Relaxed surfaces of IrRhO4 (Cmmm)

Miller indices refer to the conventional cell with roughly a = 6.4 Å, b = 6.4 Å, c = 3.1 Å. A slab's termination, or an adsorbate's site, needn't be the most stable one. Unless it was free, the lattice is the bulk crystal's, which may come from another functional.

A (010) slab (8 Ir, 32 O and 8 Rh atoms), relaxed in r2SCAN:
48
Lattice="6.2554 0 0 0 6.3207 0 0 0 26.3293" pbc="T T F"
O 1.564 0 7.162
O 4.692 0 7.162
Ir 0 0 8.337
Ir 3.128 0 8.337
O 0 1.935 8.348
O 3.128 1.935 8.348
O 0 4.386 8.348
O 3.128 4.386 8.348
Rh 1.564 3.16 8.461
Rh 4.692 3.16 8.461
O 1.564 0 9.559
O 4.692 0 9.559
O 1.564 3.16 10.386
O 4.692 3.16 10.386
Rh 1.564 0 11.532
Rh 4.692 0 11.532
O 0 1.237 11.546
O 3.128 1.237 11.546
O 0 5.084 11.546
O 3.128 5.084 11.546
Ir 0 3.16 11.594
Ir 3.128 3.16 11.594
O 1.564 3.16 12.813
O 4.692 3.16 12.813
O 1.564 0 13.516
O 4.692 0 13.516
Ir 0 0 14.736
Ir 3.128 0 14.736
O 0 1.924 14.784
O 3.128 1.924 14.784
Rh 1.564 3.16 14.798
Rh 4.692 3.16 14.798
O 0 4.397 14.784
O 3.128 4.397 14.784
O 1.564 0 15.943
O 4.692 0 15.943
O 1.564 3.16 16.77
O 4.692 3.16 16.77
Rh 1.564 0 17.868
Rh 4.692 0 17.868
O 0 1.226 17.981
O 3.128 1.226 17.981
Ir 0 3.16 17.992
Ir 3.128 3.16 17.992
O 0 5.095 17.981
O 3.128 5.095 17.981
O 1.564 3.16 19.167
O 4.692 3.16 19.167

A (130) slab (12 Ir, 48 O and 12 Rh atoms), relaxed in r2SCAN:
72
Lattice="6.2554 0 0 0 10.003 0 0 0 26.4296" pbc="T T F"
O 3.128 7.976 7.392
O 0 7.939 7.566
Ir 3.128 9.824 7.719
O 1.568 3.638 8.056
O 4.687 3.638 8.056
O 1.607 0.54 8.249
O 4.648 0.54 8.249
Rh 1.523 6.95 8.19
Rh 4.733 6.95 8.19
O 0 5.801 8.648
O 3.128 5.818 8.598
Ir 0 3.976 9.187
Ir 3.128 4.005 9.176
O 0 2.189 9.811
O 3.128 2.211 9.858
O 1.569 7.695 10.003
O 4.687 7.695 10.003
Rh 1.558 1.028 10.196
Rh 4.698 1.028 10.196
O 1.564 4.373 10.341
O 4.692 4.373 10.341
O 0 9.843 10.553
O 3.128 9.862 10.622
Ir 0 8.025 11.18
Ir 3.128 8.021 11.188
O 0 6.196 11.782
O 3.128 6.187 11.775
O 1.555 1.642 12.079
O 4.7 1.642 12.079
Rh 1.564 5.023 12.199
Rh 4.692 5.023 12.199
O 1.561 8.387 12.353
O 4.694 8.387 12.353
O 0 3.859 12.612
O 3.128 3.854 12.607
Ir 0 2.035 13.22
Ir 3.128 2.027 13.211
O 0 0.208 13.824
O 3.128 0.204 13.819
O 1.567 5.68 14.078
O 4.689 5.68 14.078
Rh 1.564 9.042 14.233
Rh 4.692 9.042 14.233
O 1.572 2.421 14.352
O 4.683 2.421 14.352
O 3.128 7.87 14.649
O 0 7.878 14.656
Ir 0 6.045 15.243
Ir 3.128 6.041 15.251
O 0 4.204 15.809
O 3.128 4.223 15.877
O 1.564 9.693 16.091
O 4.691 9.693 16.091
Rh 1.57 3.035 16.234
Rh 4.686 3.035 16.234
O 1.559 6.371 16.428
O 4.697 6.371 16.428
O 0 1.852 16.572
O 3.128 1.874 16.619
Ir 3.128 0.087 17.245
Ir 0 0.059 17.255
O 0 8.248 17.833
O 3.128 8.266 17.784
O 1.52 3.524 18.181
O 4.735 3.524 18.181
Rh 1.605 7.117 18.241
Rh 4.65 7.117 18.241
O 1.56 0.426 18.375
O 4.696 0.426 18.375
Ir 0 4.242 18.712
O 3.128 6.128 18.866
O 0 6.09 19.04
